Relaxed structures from a DFT study of the reaction Si-CH3 + HBr → Si-Br + CH4 of one molecule with one Si-CH3 bond in hydrogenated amorphous silicon carbonitride (SiCN:H) with 39% H (modelled as Si36N22C28H54)

They can include metastable forms, forms that only their symmetry keeps from distorting, and reference structures, such as a clean host or a free molecule. Many lattices were held, and may come from another functional. Learned potentials proposed many of the starting structures, and made any amorphous part.

A cell of the film after the reaction, with the volatile product taken out (1 Br, 27 C, 51 H, 22 N and 36 Si atoms), relaxed in r2SCAN+rVV10:
137
Lattice="11.2505 -0.0813 -0.3651 -0.0861 11.3931 0.3412 -0.3669 0.3356 11.7494" pbc="T T T"
Si 6.962 0.426 -0.038
Si 10.857 8.07 0.19
H 3.462 0.83 0.299
H 5.965 1.472 0.317
Br 9.527 3.665 0.296
H 0.012 5.891 0.385
Si 3.899 6.358 0.406
Si 2.414 8.717 0.419
Si 5.32 9.036 0.436
H 9.143 9.632 0.52
N 9.354 8.668 0.747
N 11.124 6.441 0.809
N 0.881 9.307 0.929
Si 8.044 7.54 1.005
N 2.511 7.138 1.097
N 3.808 9.46 1.229
H 5.928 5.212 1.356
C 6.503 8.383 1.709
C 5.067 5.741 1.781
H 8.746 11.206 1.783
C 7.664 11.341 1.904
H 9.503 6.17 2.117
H 7.644 0.818 2.225
Si 1.239 6.733 2.205
H 4.483 4.995 2.34
N 8.603 6.595 2.354
H 11.077 10.578 2.486
Si 0.819 9.593 2.62
Si 7 9.838 2.825
Si 5.634 7.138 2.918
H 9.222 9.38 2.862
Si 3.837 9.359 3.004
H 10.908 4.598 3.071
N 0.441 8.003 3.181
H 1.881 1.164 3.334
N 2.032 5.723 3.329
H 4.058 3.016 3.432
H 5.179 11.401 3.441
N 2.298 9.974 3.453
H 9.572 1.083 3.616
H 9.289 4.236 3.632
C 5.332 10.327 3.627
H 1.674 4.853 3.719
N 4.11 7.714 3.658
C 8.531 9.253 3.715
C 10.347 4.222 3.928
Si 8.481 7.388 3.924
H 10.622 3.175 4.074
N 6.798 7.025 4.23
C 1.752 0.949 4.4
H 5.198 2.083 4.432
C 4.337 2.764 4.464
Si 2.962 6.655 4.494
C 9.243 0.673 4.577
H 5.97 4.936 4.635
H 8.184 0.93 4.711
H 0.752 1.308 4.67
H 5.365 10.2 4.719
Si 0.22 8.028 4.892
Si 9.425 10.214 5.011
Si 1.698 10.542 4.995
H 6.406 7.017 5.167
C 9.923 7.013 5.183
H 9.799 1.187 5.373
Si 2.89 2.022 5.353
Si 4.878 4.308 5.389
C -0.012 9.86 5.391
Si 10.428 5.231 5.492
N 1.811 7.536 5.462
N 1.819 3.336 5.598
N 3.558 5.459 5.625
H 0.893 2.997 5.849
H 8.192 4.56 6.195
Si 2.225 4.686 6.548
H 7.81 9.312 6.628
C 9.19 4.511 6.653
C 8.892 9.527 6.678
C 2.335 10.049 6.679
H 6.318 3.001 6.825
H 9.421 3.45 6.84
N 0.663 5.325 6.781
H 4.932 10.765 6.79
N 3.45 1.413 6.919
Si 9.798 7.88 6.908
C 5.492 3.699 7.057
H 6.685 6.091 7.123
Si 2.023 8.15 7.056
Si 0.53 10.051 7.211
H 0.587 6.022 7.528
Si 3.632 11.059 7.469
H 8.817 0.616 7.637
H 4.166 7.527 7.706
Si 4.127 2.738 7.905
C 0.332 8.285 7.872
H 6.325 8.422 8.024
Si 6.253 5.052 8.113
C 2.935 4.2 8.201
N 8.929 7.07 8.22
Si 9.211 10.607 8.163
Si 9.165 5.327 8.319
C 3.224 7.488 8.274
H 6.314 11.219 8.51
H 2.053 3.852 8.764
C -0.167 10.734 8.807
H 0.24 0.298 8.891
H 10.441 5.038 9.039
N 5.962 8.632 8.954
H 5.951 1.817 9.083
Si 3.501 5.749 9.136
N 3.719 10.511 9.116
H 7.888 3.471 9.162
C 7.719 4.557 9.173
N 5.243 5.87 9.263
C 4.895 1.912 9.364
Si 3.404 8.814 9.625
Si 0.354 9.022 9.589
C 8.334 9.833 9.615
Si 6.524 10.188 9.556
Si 8.772 7.981 9.736
Si 4.237 0.282 10.007
Si 5.825 7.311 10.077
H 4.867 2.611 10.211
N 10.436 8.189 10.249
N 1.875 9.003 10.438
H 8.853 10.317 10.45
H 2.397 1.769 10.536
H 7.594 1.378 10.79
Si 7.557 5.139 10.92
H 1.801 5.433 10.946
C 2.898 5.457 10.895
C 2.785 0.872 11.04
C 7.54 7.032 10.963
H 3.239 4.429 11.095
C 4.423 8.004 11.058
C 5.631 10.774 11.138
H 1.867 11.567 11.477
H 6.357 4.604 11.594

A cell of the film after the gas was taken out (28 C, 54 H, 22 N and 36 Si atoms), relaxed in r2SCAN+rVV10:
140
Lattice="11.2505 -0.0813 -0.3651 -0.0861 11.3931 0.3412 -0.3669 0.3356 11.7494" pbc="T T T"
Si 7.016 0.372 -0.128
H 9.213 2.798 0.009
C 9.492 3.86 0.008
Si 10.946 8.019 0.079
H 3.535 0.791 0.177
H 5.995 1.387 0.25
H 0.137 5.862 0.253
Si 3.988 6.302 0.295
Si 2.506 8.661 0.307
Si 5.408 8.976 0.327
H 9.236 9.577 0.392
N 9.45 8.62 0.647
N 0.973 9.251 0.819
Si 8.134 7.489 0.886
H 9.606 4.18 1.044
N 2.599 7.083 0.988
N -0.034 6.462 1.061
N 3.898 9.405 1.12
H 6.019 5.166 1.227
C 6.592 8.328 1.601
C 5.159 5.684 1.667
H 8.824 11.143 1.663
C 7.744 11.286 1.799
H 9.642 6.197 1.999
H 7.734 0.757 2.13
Si 1.332 6.679 2.097
H 4.585 4.929 2.224
N 8.71 6.548 2.24
Si 0.908 9.536 2.511
Si 7.085 9.78 2.72
H -0.084 10.603 2.74
Si 5.723 7.08 2.807
H 9.307 9.33 2.75
Si 3.926 9.3 2.895
H 11.002 4.557 2.962
N 0.527 7.945 3.071
H 1.999 1.102 3.218
N 2.121 5.667 3.22
H 4.155 2.968 3.331
N 2.386 9.914 3.344
H 5.265 11.343 3.337
H 9.674 1.029 3.509
H 9.377 4.19 3.523
N 4.2 7.656 3.549
C 5.419 10.269 3.522
H 1.768 4.795 3.61
C 8.62 9.203 3.607
C 10.437 4.171 3.812
Si 8.574 7.338 3.811
H 10.714 3.125 3.955
N 6.892 6.967 4.113
C 1.855 0.893 4.284
H 5.293 2.03 4.329
C 4.433 2.713 4.362
Si 3.053 6.598 4.387
C 9.343 0.622 4.47
H 0.853 1.258 4.538
H 6.064 4.884 4.538
H 8.286 0.886 4.605
H 5.45 10.14 4.614
Si 0.311 7.974 4.783
Si 9.517 10.162 4.902
Si 1.79 10.487 4.885
H 6.509 6.926 5.052
C 10.013 6.961 5.072
Si 2.985 1.968 5.246
H 9.903 1.132 5.265
Si 4.972 4.254 5.292
C 0.08 9.807 5.281
Si 10.515 5.18 5.381
N 1.901 7.48 5.352
N 1.909 3.278 5.489
N 3.647 5.402 5.517
H 0.985 2.935 5.743
H 8.272 4.526 6.073
Si 2.313 4.629 6.44
C 9.269 4.463 6.534
H 7.902 9.259 6.52
C 8.983 9.475 6.569
C 2.426 9.994 6.569
H 6.408 2.944 6.727
H 9.487 3.399 6.72
N 0.75 5.268 6.668
H 5.022 10.709 6.681
N 3.541 1.358 6.812
Si 9.887 7.827 6.799
Si 2.113 8.095 6.947
C 5.584 3.643 6.96
H 6.773 6.03 7.03
Si 0.622 9.997 7.101
H 0.674 5.965 7.415
Si 3.722 11.004 7.36
H 8.911 0.566 7.526
H 4.256 7.466 7.595
Si 4.216 2.683 7.801
C 0.422 8.231 7.762
H 6.386 8.368 7.913
Si 6.348 4.992 8.027
C 3.022 4.144 8.093
N 9.019 7.02 8.109
Si 9.302 10.556 8.053
Si 9.243 5.275 8.204
C 3.314 7.431 8.163
H 6.398 11.163 8.4
H 2.139 3.797 8.656
C -0.076 10.681 8.698
N 6.04 8.576 8.85
H 10.534 4.985 8.904
H 6.036 1.76 8.979
Si 3.592 5.694 9.027
N 3.806 10.456 9.006
H 7.989 3.421 9.058
C 7.816 4.508 9.079
H 0.248 11.637 9.122
N 5.328 5.814 9.16
C 4.98 1.855 9.262
Si 6.61 10.131 9.445
Si 3.5 8.754 9.514
Si 0.445 8.968 9.48
C 8.422 9.783 9.503
Si 8.856 7.929 9.628
Si 5.925 7.247 9.978
H 4.955 2.556 10.108
N 10.524 8.137 10.14
Si 4.234 11.618 10.238
N 1.967 8.946 10.327
H 8.938 10.267 10.339
H 2.467 1.698 10.402
H 7.632 1.374 10.715
H 1.879 5.402 10.828
C 2.977 5.407 10.783
C 2.861 0.813 10.923
Si 7.739 5.075 10.858
C 7.632 6.99 10.851
H 3.303 4.374 10.985
C 4.513 7.945 10.951
C 5.716 10.718 11.029
H 10.091 4.272 11.25
H 1.949 11.502 11.368
H 6.498 4.564 11.499
